Relaxed structures: R-3 MgPSe3(0001) on I4/mmm Ca4Sb2O(001)

3 cells of MgPSe3(0001) on 5 of Ca4Sb2O(001), with [1-210] along [1-10]; the film is strained by +3.5% and −0.4% in the plane and −0.7% along its normal. The learned potential PET-MAD placed the film on the substrate, for up to three pairs of terminations. DFT then relaxed up to 6 Å on each side of the interface, with the rest of the substrate held and the rest of the film rigid, and the same atoms of each slab alone.

The interface (60 Ca, 18 Mg, 15 O, 18 P, 30 Sb and 54 Se atoms), relaxed in r2SCAN+rVV10:
195
Lattice="4.679 4.679 0 -14.0369 9.358 0 0 0 56" pbc="T T F"
Ca 0 0 7.37
Ca -4.679 4.679 7.37
Ca 0 4.679 7.37
Ca -9.358 9.358 7.37
Ca -4.679 9.357 7.37
Sb -2.343 2.341 7.606
Sb 2.336 2.341 7.606
Sb -7.022 7.02 7.606
Sb -2.343 7.02 7.606
Sb -7.022 11.699 7.606
O -4.679 4.677 9.839
O 0 4.677 9.839
O 4.679 4.677 9.839
O -9.358 9.356 9.839
O -4.679 9.356 9.839
Ca 0.001 2.338 9.896
Ca -2.341 4.676 9.895
Ca 2.338 4.676 9.895
Ca -9.356 7.017 9.896
Ca -4.678 7.017 9.896
Ca 0.001 7.017 9.896
Ca -11.699 9.355 9.895
Ca -7.02 9.355 9.895
Ca -2.341 9.355 9.895
Ca -9.357 11.696 9.896
Sb -2.34 2.34 12.163
Sb 2.339 2.339 12.163
Sb -7.018 7.019 12.163
Sb -2.34 7.019 12.163
Sb -7.019 11.697 12.163
Ca 0 0 12.585
Ca -4.679 4.679 12.585
Ca 0 4.679 12.585
Ca -9.358 9.358 12.585
Ca -4.679 9.358 12.585
Ca -2.34 2.34 15.339
Ca 2.339 2.339 15.339
Ca -7.018 7.019 15.339
Ca -2.34 7.019 15.339
Ca -7.019 11.697 15.339
Sb 0 0 15.761
Sb -4.679 4.679 15.761
Sb 0 4.679 15.761
Sb -9.358 9.358 15.761
Sb -4.679 9.358 15.761
O -2.34 2.34 18.025
Ca 0 2.34 18.025
O 2.339 2.339 18.025
Ca -7.018 4.679 18.025
Ca -2.34 4.679 18.025
Ca 2.339 4.679 18.025
Ca -9.358 7.019 18.025
O -7.018 7.019 18.025
Ca -4.679 7.019 18.025
O -2.34 7.019 18.025
Ca 0 7.019 18.025
Ca -11.697 9.358 18.025
Ca -7.019 9.358 18.025
Ca -9.358 11.697 18.025
O -7.019 11.697 18.025
Sb 0 0 20.289
Sb -4.679 4.679 20.289
Sb 0 4.679 20.289
Sb -9.358 9.358 20.289
Sb -4.679 9.358 20.289
Ca -2.34 2.34 20.711
Ca 2.339 2.339 20.711
Ca -7.018 7.019 20.711
Ca -2.34 7.019 20.711
Ca -7.019 11.697 20.711
Ca 0 0 23.465
Ca -4.679 4.679 23.465
Ca 0 4.679 23.465
Ca -9.358 9.358 23.465
Ca -4.679 9.358 23.465
Sb -2.34 2.34 23.887
Sb 2.34 2.339 23.887
Sb -7.018 7.019 23.887
Sb -2.34 7.019 23.887
Sb -7.019 11.697 23.887
O -4.677 9.359 26.127
Ca -0.005 2.349 26.172
O -4.684 4.676 26.211
Ca -2.341 4.682 26.163
O 0 4.684 26.178
Ca 2.331 4.683 26.176
Ca -9.352 7.007 26.174
Ca -4.679 7.022 26.161
Ca -0.004 7.018 26.165
Ca -11.698 9.356 26.177
Ca -7.004 9.352 26.169
Ca -2.346 9.357 26.162
Ca -9.358 11.695 26.177
O -9.361 9.358 26.252
O -9.358 14.032 26.255
Sb 2.318 2.345 28.434
Sb -2.335 2.358 28.424
Sb -7.004 7.022 28.427
Sb -2.356 7.012 28.402
Sb -7.003 11.676 28.441
Ca -4.692 4.667 28.775
Ca -0.018 4.695 28.844
Ca -14.033 9.358 28.76
Ca -9.352 9.369 28.758
Ca -4.668 9.337 28.896
Se 0.275 1.935 31.794
Se -2.234 4.67 31.765
Se -4.84 7.304 31.751
Se -7.595 9.775 31.761
Se 1.331 5.659 31.941
Se -8.565 6.168 31.942
Se -1.177 8.333 31.906
Se -11.094 8.823 31.872
Se -10.072 12.479 31.855
P -2.744 6.774 32.344
P 3.419 5.154 32.48
P -9.061 8.257 32.48
Mg -8.007 11.911 33.538
Mg -3.816 3.101 33.595
Mg -0.205 4.1 33.572
Mg -6.43 5.705 33.568
Mg -5.426 9.314 33.584
Mg -11.65 10.874 33.574
P -2.764 6.76 34.582
P 3.431 5.146 34.693
P -9.064 8.271 34.692
Se -4.279 5.27 35.199
Se -0.744 6.192 35.242
Se -3.31 8.788 35.234
Se -1.746 2.537 35.267
Se 1.922 3.634 35.286
Se -6.997 7.752 35.261
Se -13.23 9.292 35.265
Se -9.556 10.34 35.256
Se -5.914 11.459 35.288
Se 0.411 2.117 38.547
Se -1.149 8.355 38.547
Se -7.387 9.915 38.547
Se -2.264 4.625 38.559
Se 1.405 5.751 38.553
Se -8.503 6.184 38.559
Se -4.834 7.311 38.553
Se -11.072 8.87 38.553
Se -10.063 12.423 38.559
P -3.785 3.126 39.144
P -5.345 9.364 39.144
P -11.583 10.924 39.144
Mg 3.495 5.212 40.228
Mg -2.743 6.771 40.228
Mg -8.982 8.331 40.228
Mg -0.143 4.164 40.271
Mg -6.382 5.724 40.271
Mg -7.941 11.963 40.271
P -3.786 3.131 41.357
P -5.346 9.37 41.357
P -11.584 10.929 41.357
Se 1.946 3.628 41.946
Se -4.293 5.188 41.946
Se -0.626 6.312 41.942
Se -6.865 7.872 41.942
Se -13.103 9.431 41.942
Se -5.852 11.427 41.946
Se -1.744 2.579 41.951
Se -3.303 8.818 41.951
Se -9.542 10.377 41.951
Se 0.432 2.16 45.209
Se -2.134 4.751 45.203
Se 1.425 5.71 45.212
Se -8.373 6.311 45.203
Se -4.813 7.269 45.212
Se -1.128 8.398 45.209
Se -11.052 8.829 45.212
Se -7.367 9.958 45.209
Se -9.932 12.549 45.203
P -0.089 4.21 45.801
P -6.328 5.77 45.801
P -7.887 12.009 45.801
Mg -3.727 3.175 46.892
Mg 3.555 5.253 46.91
Mg -2.684 6.813 46.91
Mg -8.922 8.372 46.91
Mg -5.286 9.414 46.892
Mg -11.525 10.974 46.892
P -0.087 4.216 48.012
P -6.326 5.775 48.012
P -7.886 12.014 48.012
Se -1.596 2.712 48.597
Se 1.962 3.68 48.6
Se -4.277 5.24 48.6
Se -0.609 6.267 48.603
Se -6.847 7.827 48.603
Se -3.156 8.951 48.597
Se -13.086 9.387 48.603
Se -9.395 10.51 48.597
Se -5.837 11.479 48.6

The strained slab of R-3 MgPSe3(0001) alone (18 Mg, 18 P and 54 Se atoms), relaxed in r2SCAN+rVV10:
90
Lattice="4.679 4.679 0 -14.0369 9.358 0 0 0 30.24" pbc="T T F"
Se 0.27 1.988 6.771
Se -2.281 4.673 6.769
Se 1.386 5.699 6.77
Se -8.519 6.232 6.768
Se -4.852 7.258 6.77
Se -1.291 8.226 6.773
Se -11.091 8.816 6.769
Se -7.529 9.784 6.772
Se -10.079 12.47 6.769
P 3.435 5.165 7.357
P -2.804 6.724 7.358
P -9.043 8.283 7.358
Mg -3.838 3.09 8.476
Mg -0.202 4.128 8.46
Mg -6.441 5.689 8.46
Mg -5.397 9.329 8.477
Mg -11.637 10.887 8.476
Mg -8.001 11.926 8.461
P 3.443 5.17 9.568
P -2.799 6.73 9.569
P -9.035 8.289 9.569
Se -1.753 2.545 10.157
Se 1.927 3.673 10.159
Se -4.313 5.233 10.161
Se -0.752 6.192 10.162
Se -6.989 7.752 10.165
Se -3.312 8.786 10.158
Se -13.226 9.312 10.163
Se -9.552 10.343 10.158
Se -5.873 11.472 10.161
Se 0.414 2.116 13.417
Se -2.262 4.623 13.429
Se 1.407 5.75 13.422
Se -8.501 6.183 13.429
Se -4.831 7.31 13.422
Se -1.146 8.354 13.417
Se -11.07 8.869 13.422
Se -7.385 9.914 13.417
Se -10.06 12.422 13.429
P -3.783 3.125 14.013
P -5.342 9.363 14.013
P -11.581 10.923 14.013
Mg -0.141 4.163 15.141
Mg 3.498 5.21 15.097
Mg -6.379 5.723 15.141
Mg -2.741 6.77 15.097
Mg -8.979 8.33 15.097
Mg -7.939 11.961 15.141
P -3.783 3.13 16.226
P -5.343 9.368 16.226
P -11.582 10.928 16.226
Se -1.741 2.578 16.82
Se 1.949 3.627 16.815
Se -4.29 5.187 16.815
Se -0.624 6.311 16.811
Se -6.862 7.87 16.811
Se -3.301 8.816 16.82
Se -13.101 9.43 16.811
Se -9.539 10.376 16.82
Se -5.85 11.425 16.815
Se 0.434 2.159 20.078
Se -2.131 4.75 20.073
Se 1.428 5.709 20.081
Se -8.37 6.309 20.073
Se -4.811 7.268 20.081
Se -1.125 8.397 20.078
Se -11.049 8.828 20.081
Se -7.364 9.957 20.078
Se -9.93 12.548 20.073
P -0.086 4.209 20.67
P -6.325 5.769 20.67
P -7.885 12.007 20.67
Mg -3.724 3.174 21.761
Mg 3.558 5.252 21.779
Mg -2.681 6.811 21.779
Mg -8.92 8.371 21.779
Mg -5.284 9.413 21.761
Mg -11.523 10.972 21.761
P -0.085 4.215 22.882
P -6.324 5.774 22.882
P -7.883 12.013 22.882
Se -1.594 2.711 23.467
Se 1.964 3.679 23.469
Se -4.274 5.239 23.469
Se -0.606 6.266 23.472
Se -6.845 7.826 23.472
Se -3.154 8.95 23.467
Se -13.083 9.386 23.472
Se -9.392 10.509 23.467
Se -5.834 11.477 23.469
